Relaxed structures: I4mm Pb2ZrTiO6(100) [perovskite (110)] on Fm-3m Rb2Se(110)

1 cell of Pb2ZrTiO6(100) on 1 of Rb2Se(110), with [010] along [1-10]; the film is strained by −0.5% and −3.5% in the plane and +1.7% along its normal. The learned potential PET-MAD placed the film on the substrate, for up to three pairs of terminations. DFT then relaxed up to 6 Å on each side of the interface, with the rest of the substrate held and the rest of the film rigid, and the same atoms of each slab alone.

The interface (42 O, 14 Pb, 14 Rb, 7 Se, 7 Ti and 7 Zr atoms), relaxed in r2SCAN+rVV10:
91
Lattice="5.6517 0 0 0 7.9927 0 0 0 51.84" pbc="T T F"
Rb 2.819 1.882 6.745
Rb 2.82 6.105 6.744
Se 5.64 7.99 6.952
Se 2.818 3.995 9.501
Rb 5.649 2.016 9.649
Rb 5.647 5.972 9.655
Se 0 0 12.43
Rb 2.826 1.998 12.43
Rb 2.826 5.994 12.43
Rb 0 1.998 15.256
Se 2.826 3.996 15.256
Rb 0 5.994 15.256
Se 0 0 18.082
Rb 2.826 1.998 18.082
Rb 2.826 5.994 18.082
Se 2.846 4.001 20.818
Rb 0.014 5.982 20.936
Rb 0.029 1.989 20.955
Rb 2.877 6.168 23.528
Rb 2.945 2.132 23.691
Se 5.618 7.986 23.931
O 2.979 4.253 25.441
O 2.603 0.136 25.667
O 4.645 2.296 26.411
Zr 4.299 0.233 26.497
Ti 4.162 4.203 26.74
Pb 1.391 6.335 26.662
Pb 1.348 2.234 26.788
O 4.547 6.123 26.767
O 0.487 0.235 27.913
O 0.27 4.078 27.93
O 3.135 4.022 28.22
O 3.292 0.274 28.359
O 1.73 6.265 29.358
Ti 1.571 0.271 29.505
O 1.677 2.123 29.544
Zr 1.481 4.274 29.532
Pb 4.253 6.454 29.476
Pb 4.237 2.342 29.626
O 0.188 0.084 30.852
O 2.91 0.061 31.015
O 0.131 4.071 31.032
O 3.03 4.074 31.031
Zr 4.405 0.312 32.431
O 4.406 2.252 32.431
Pb 1.577 2.542 32.431
Ti 4.405 4.303 32.43
O 4.41 6.108 32.436
Pb 1.577 6.524 32.43
O 0.132 4.072 33.832
O 3.031 4.073 33.834
O 0.204 0.078 33.922
O 2.957 0.075 33.922
Ti 1.58 0.307 35.321
O 1.584 2.112 35.327
Pb 4.402 2.528 35.32
Zr 1.579 4.308 35.321
O 1.581 6.248 35.322
Pb 4.403 6.538 35.321
O 0.205 0.076 36.724
O 2.958 0.075 36.722
O 0.131 4.071 36.813
O 3.03 4.074 36.812
Zr 4.405 0.312 38.212
O 4.406 2.252 38.212
Pb 1.577 2.542 38.212
Ti 4.405 4.303 38.211
O 4.41 6.108 38.218
Pb 1.577 6.524 38.211
O 0.132 4.072 39.613
O 3.031 4.073 39.615
O 0.204 0.078 39.703
O 2.957 0.075 39.703
Pb 4.323 2.412 40.926
Pb 4.512 6.511 41.042
O 1.679 2.118 41.081
Ti 1.663 0.275 41.196
Zr 1.545 4.268 41.152
O 1.507 6.252 41.155
O 0.064 0.227 42.346
O 3.28 4.125 42.325
O 2.881 0.149 42.634
O 0.406 4.113 42.851
Ti 4.17 4.224 43.907
Zr 4.662 0.259 44.005
Pb 1.526 2.348 44.109
O 4.566 6.11 44.071
Pb 1.522 6.227 44.067
O 4.558 2.313 44.197
O 2.76 4.225 44.996
O 0.611 0.164 45.097

The strained slab of I4mm Pb2ZrTiO6(100) [perovskite (110)] alone (42 O, 14 Pb, 7 Ti and 7 Zr atoms), relaxed in r2SCAN+rVV10:
70
Lattice="5.6517 0 0 0 7.9927 0 0 0 33.6" pbc="T T F"
O 2.534 0.129 7.068
O 2.725 4.211 7.117
O 4.626 2.258 7.784
O 4.592 6.114 7.949
Pb 1.403 2.275 8.007
Pb 1.454 6.188 8.042
Zr 4.163 0.211 8.066
Ti 4.152 4.18 8.143
O 0.342 4.087 9.285
O 0.384 0.221 9.419
O 3.247 4.067 9.727
O 3.205 0.216 9.786
O 1.724 6.232 10.839
Ti 1.471 0.245 10.9
Zr 1.47 4.226 10.938
O 1.721 2.105 11.02
Pb 4.193 2.331 11.129
Pb 4.177 6.4 11.079
O 0.202 0.069 12.333
O 2.945 0.02 12.45
O 0.138 4.069 12.48
O 3.037 4.072 12.48
Zr 4.412 0.31 13.879
O 4.413 2.25 13.88
Pb 1.584 2.54 13.88
Ti 4.413 4.302 13.879
O 4.417 6.106 13.885
Pb 1.584 6.522 13.878
O 0.139 4.07 15.28
O 3.038 4.071 15.283
O 0.212 0.076 15.37
O 2.964 0.073 15.371
Ti 1.587 0.305 16.77
O 1.591 2.11 16.776
Pb 4.41 2.526 16.769
Zr 1.586 4.306 16.77
O 1.588 6.246 16.77
Pb 4.41 6.536 16.77
O 0.212 0.075 18.173
O 2.965 0.074 18.171
O 0.138 4.069 18.262
O 3.037 4.072 18.261
Zr 4.412 0.31 19.66
O 4.413 2.25 19.661
Pb 1.584 2.54 19.661
Ti 4.413 4.302 19.66
O 4.417 6.106 19.666
Pb 1.584 6.522 19.66
O 0.139 4.07 21.061
O 3.038 4.071 21.064
O 0.212 0.076 21.151
O 2.964 0.073 21.152
Pb 4.33 2.41 22.375
O 1.686 2.117 22.529
Pb 4.519 6.509 22.491
Ti 1.67 0.273 22.645
Zr 1.552 4.266 22.601
O 1.514 6.25 22.604
O 0.071 0.225 23.795
O 3.287 4.123 23.774
O 2.889 0.147 24.083
O 0.413 4.111 24.299
Ti 4.177 4.222 25.356
Zr 4.669 0.257 25.454
O 4.573 6.108 25.52
Pb 1.529 6.225 25.515
Pb 1.533 2.346 25.558
O 4.565 2.311 25.646
O 2.767 4.223 26.445
O 0.618 0.162 26.545
